Relaxed structures from a DFT study of CH3CHCHC(CH3)O adsorbed on Mo(110)

They can include metastable forms and reference structures, such as a clean host or a free molecule. Learned potentials proposed many of the starting structures, and made any amorphous part.

A slab (C5H8Mo64O), relaxed in rev-vdW-DF2 with the first 32 atoms held:
78
Lattice="10.9074 0 0 -3.6358 10.2836 0 0 0 25" pbc="T T F"
Mo 0 0 6
Mo 2.727 0 6
Mo 5.454 0 6
Mo 8.181 0 6
Mo -0.909 2.571 6
Mo 1.818 2.571 6
Mo 4.545 2.571 6
Mo 7.272 2.571 6
Mo -1.818 5.142 6
Mo 0.909 5.142 6
Mo 3.636 5.142 6
Mo 6.363 5.142 6
Mo -2.727 7.713 6
Mo 0 7.713 6
Mo 2.727 7.713 6
Mo 5.454 7.713 6
Mo 0.909 1.285 8.226
Mo 3.636 1.285 8.226
Mo 6.363 1.285 8.226
Mo 9.089 1.285 8.226
Mo 0 3.856 8.226
Mo 2.727 3.856 8.226
Mo 5.454 3.856 8.226
Mo 8.181 3.856 8.226
Mo -0.909 6.427 8.226
Mo 1.818 6.427 8.226
Mo 4.545 6.427 8.226
Mo 7.272 6.427 8.226
Mo -1.818 8.998 8.226
Mo 0.909 8.998 8.226
Mo 3.636 8.998 8.226
Mo 6.363 8.998 8.226
Mo 5.486 0.019 10.427
Mo 5.444 7.723 10.448
Mo 2.743 0 10.467
Mo 8.194 0 10.454
Mo 1.811 2.573 10.457
Mo 4.534 2.581 10.463
Mo 7.269 2.574 10.471
Mo 10 2.561 10.468
Mo 0.902 5.143 10.465
Mo 3.62 5.148 10.467
Mo 6.36 5.144 10.463
Mo 9.086 5.118 10.453
Mo -2.717 7.71 10.472
Mo -0.019 7.717 10.48
Mo 2.715 7.731 10.472
Mo -3.616 10.268 10.473
Mo 0.919 1.265 12.592
Mo 3.604 1.344 12.589
Mo 6.362 1.317 12.563
Mo 9.087 1.287 12.596
Mo 5.447 3.845 12.617
Mo 8.179 3.842 12.602
Mo -0.015 3.856 12.621
Mo 2.706 3.86 12.613
Mo -0.907 6.346 12.626
Mo 1.804 6.412 12.639
Mo 4.536 6.387 12.574
Mo 7.204 6.407 12.57
Mo 0.917 9.047 12.648
Mo 6.377 8.982 12.575
Mo -1.839 8.946 12.734
Mo 3.619 8.985 12.698
O -1.312 7.629 14.33
H 4.433 8.412 14.424
C 1.08 7.988 14.544
C -0.286 8.513 14.662
C 2.192 8.948 14.684
H 1.261 6.912 14.819
H 1.922 9.915 15.117
C 3.53 8.469 15.177
H 3.501 7.439 15.563
H -1.667 9.871 15.62
C -0.679 9.423 15.805
H 3.94 9.152 15.934
H 0.039 10.242 15.947
H -0.736 8.836 16.74

A slab (C5H8Mo64O), relaxed in rev-vdW-DF2 with the first 32 atoms held:
78
Lattice="10.9074 0 0 -3.6358 10.2836 0 0 0 25" pbc="T T F"
Mo 0 0 6
Mo 2.727 0 6
Mo 5.454 0 6
Mo 8.181 0 6
Mo -0.909 2.571 6
Mo 1.818 2.571 6
Mo 4.545 2.571 6
Mo 7.272 2.571 6
Mo -1.818 5.142 6
Mo 0.909 5.142 6
Mo 3.636 5.142 6
Mo 6.363 5.142 6
Mo -2.727 7.713 6
Mo 0 7.713 6
Mo 2.727 7.713 6
Mo 5.454 7.713 6
Mo 0.909 1.285 8.226
Mo 3.636 1.285 8.226
Mo 6.363 1.285 8.226
Mo 9.089 1.285 8.226
Mo 0 3.856 8.226
Mo 2.727 3.856 8.226
Mo 5.454 3.856 8.226
Mo 8.181 3.856 8.226
Mo -0.909 6.427 8.226
Mo 1.818 6.427 8.226
Mo 4.545 6.427 8.226
Mo 7.272 6.427 8.226
Mo -1.818 8.998 8.226
Mo 0.909 8.998 8.226
Mo 3.636 8.998 8.226
Mo 6.363 8.998 8.226
Mo 7.253 2.558 10.437
Mo 6.352 5.117 10.439
Mo 0.01 7.733 10.433
Mo 2.74 0.013 10.451
Mo 5.458 0.001 10.466
Mo 8.188 0 10.469
Mo 1.812 2.567 10.458
Mo 4.541 2.566 10.468
Mo 9.987 2.581 10.485
Mo 0.894 5.139 10.471
Mo 3.639 5.147 10.46
Mo 9.063 5.138 10.478
Mo -2.715 7.713 10.469
Mo 2.724 7.713 10.457
Mo 5.465 7.716 10.459
Mo -3.627 10.272 10.474
Mo 0.891 1.305 12.606
Mo 3.637 1.286 12.598
Mo 6.369 1.304 12.608
Mo 9.091 1.3 12.576
Mo 5.501 3.846 12.597
Mo 2.704 3.866 12.604
Mo 1.811 6.445 12.599
Mo 4.546 6.418 12.596
Mo -1.8 8.963 12.625
Mo 0.906 9.003 12.602
Mo 3.625 8.998 12.584
Mo 0.093 3.804 12.675
Mo 8.156 3.906 12.672
Mo -0.815 6.412 12.675
Mo 7.182 6.485 12.674
Mo 6.363 8.995 12.699
O -1.37 4.738 14.047
C 7.733 7.958 14.462
H -2.177 8.519 14.584
C -1.497 6.072 14.684
C 7.983 6.5 14.708
H 5.942 9.338 14.742
C 6.668 8.656 15.299
H 7.333 6.036 15.471
H 0.366 5.812 15.761
H 6.023 7.925 15.804
C -0.666 6.152 15.935
H 7.122 9.34 16.033
H -0.625 7.197 16.277
H -1.112 5.541 16.742

A slab (C5H8Mo64O), relaxed in rev-vdW-DF2 with the first 32 atoms held:
78
Lattice="10.9074 0 0 -3.6358 10.2836 0 0 0 25" pbc="T T F"
Mo 0 0 6
Mo 2.727 0 6
Mo 5.454 0 6
Mo 8.181 0 6
Mo -0.909 2.571 6
Mo 1.818 2.571 6
Mo 4.545 2.571 6
Mo 7.272 2.571 6
Mo -1.818 5.142 6
Mo 0.909 5.142 6
Mo 3.636 5.142 6
Mo 6.363 5.142 6
Mo -2.727 7.713 6
Mo 0 7.713 6
Mo 2.727 7.713 6
Mo 5.454 7.713 6
Mo 0.909 1.285 8.226
Mo 3.636 1.285 8.226
Mo 6.363 1.285 8.226
Mo 9.089 1.285 8.226
Mo 0 3.856 8.226
Mo 2.727 3.856 8.226
Mo 5.454 3.856 8.226
Mo 8.181 3.856 8.226
Mo -0.909 6.427 8.226
Mo 1.818 6.427 8.226
Mo 4.545 6.427 8.226
Mo 7.272 6.427 8.226
Mo -1.818 8.998 8.226
Mo 0.909 8.998 8.226
Mo 3.636 8.998 8.226
Mo 6.363 8.998 8.226
Mo 0.01 0.025 10.436
Mo 8.203 0.021 10.435
Mo 4.545 2.566 10.447
Mo 7.272 2.579 10.445
Mo 6.375 5.139 10.444
Mo -0.912 2.585 10.471
Mo 1.818 2.573 10.467
Mo 0.892 5.147 10.469
Mo 3.626 5.138 10.464
Mo 9.076 5.153 10.47
Mo 0.002 7.708 10.46
Mo 2.72 7.709 10.494
Mo 5.452 7.732 10.493
Mo 8.163 7.72 10.481
Mo -0.904 10.273 10.459
Mo 1.827 10.275 10.461
Mo 0.875 1.259 12.588
Mo 3.63 1.282 12.6
Mo 6.361 1.276 12.592
Mo 9.091 1.311 12.572
Mo 2.7 3.789 12.576
Mo 5.455 3.829 12.59
Mo 0.004 3.868 12.606
Mo 8.163 3.888 12.6
Mo 4.532 6.268 12.568
Mo -0.892 6.436 12.605
Mo -1.804 8.996 12.588
Mo 0.872 9.022 12.621
Mo 7.247 6.446 12.678
Mo 1.788 6.487 12.676
Mo 6.327 8.928 12.699
Mo 3.627 9.111 12.696
O 3.367 6.763 14.241
C 6.206 7.737 14.607
C 4.952 8.577 14.644
H 5.944 6.646 14.679
C 3.565 8.083 14.667
H 5.06 9.466 15.276
H 8.145 7.52 15.585
H 1.607 8.274 15.558
C 7.209 8.085 15.711
H 7.463 9.156 15.688
C 2.659 8.49 15.802
H 2.751 9.565 16.011
H 6.796 7.85 16.709
H 2.924 7.926 16.716

A slab (C5H8Mo64O), relaxed in rev-vdW-DF2 with the first 32 atoms held:
78
Lattice="10.9074 0 0 -3.6358 10.2836 0 0 0 25" pbc="T T F"
Mo 0 0 6
Mo 2.727 0 6
Mo 5.454 0 6
Mo 8.181 0 6
Mo -0.909 2.571 6
Mo 1.818 2.571 6
Mo 4.545 2.571 6
Mo 7.272 2.571 6
Mo -1.818 5.142 6
Mo 0.909 5.142 6
Mo 3.636 5.142 6
Mo 6.363 5.142 6
Mo -2.727 7.713 6
Mo 0 7.713 6
Mo 2.727 7.713 6
Mo 5.454 7.713 6
Mo 0.909 1.285 8.226
Mo 3.636 1.285 8.226
Mo 6.363 1.285 8.226
Mo 9.089 1.285 8.226
Mo 0 3.856 8.226
Mo 2.727 3.856 8.226
Mo 5.454 3.856 8.226
Mo 8.181 3.856 8.226
Mo -0.909 6.427 8.226
Mo 1.818 6.427 8.226
Mo 4.545 6.427 8.226
Mo 7.272 6.427 8.226
Mo -1.818 8.998 8.226
Mo 0.909 8.998 8.226
Mo 3.636 8.998 8.226
Mo 6.363 8.998 8.226
Mo 8.175 0.001 10.443
Mo 4.529 2.538 10.422
Mo 2.724 0.001 10.47
Mo 10.903 0.004 10.469
Mo 1.802 2.58 10.46
Mo 7.251 2.577 10.475
Mo 9.986 2.585 10.463
Mo -1.817 5.148 10.462
Mo 0.908 5.149 10.454
Mo 3.642 5.127 10.475
Mo 6.355 5.155 10.482
Mo -2.705 7.727 10.453
Mo 0.01 7.712 10.464
Mo 2.749 7.702 10.471
Mo 5.457 7.705 10.479
Mo 1.825 10.265 10.451
Mo 0.91 1.295 12.612
Mo 3.599 1.284 12.556
Mo 6.418 1.292 12.628
Mo 9.1 1.306 12.597
Mo -0.006 3.871 12.608
Mo 2.661 3.869 12.596
Mo 8.184 3.87 12.645
Mo -0.912 6.446 12.616
Mo 1.842 6.428 12.595
Mo 7.36 6.442 12.618
Mo -1.796 9.001 12.599
Mo 0.921 9.002 12.595
Mo 3.65 9.022 12.607
Mo 6.357 9.07 12.57
Mo 5.392 3.804 12.677
Mo 4.579 6.464 12.727
O 6.028 6.392 14.309
C 5.951 2.619 14.605
C 6.447 4.013 14.553
H 6.863 1.954 14.666
C 5.521 5.144 14.678
H 7.542 4.214 14.761
H 3.876 2.452 15.337
H 4.881 1.013 15.561
C 4.895 2.113 15.584
H 3.888 6.16 15.644
C 4.542 5.293 15.823
H 3.907 4.413 15.956
H 5.116 2.426 16.62
H 5.099 5.473 16.76
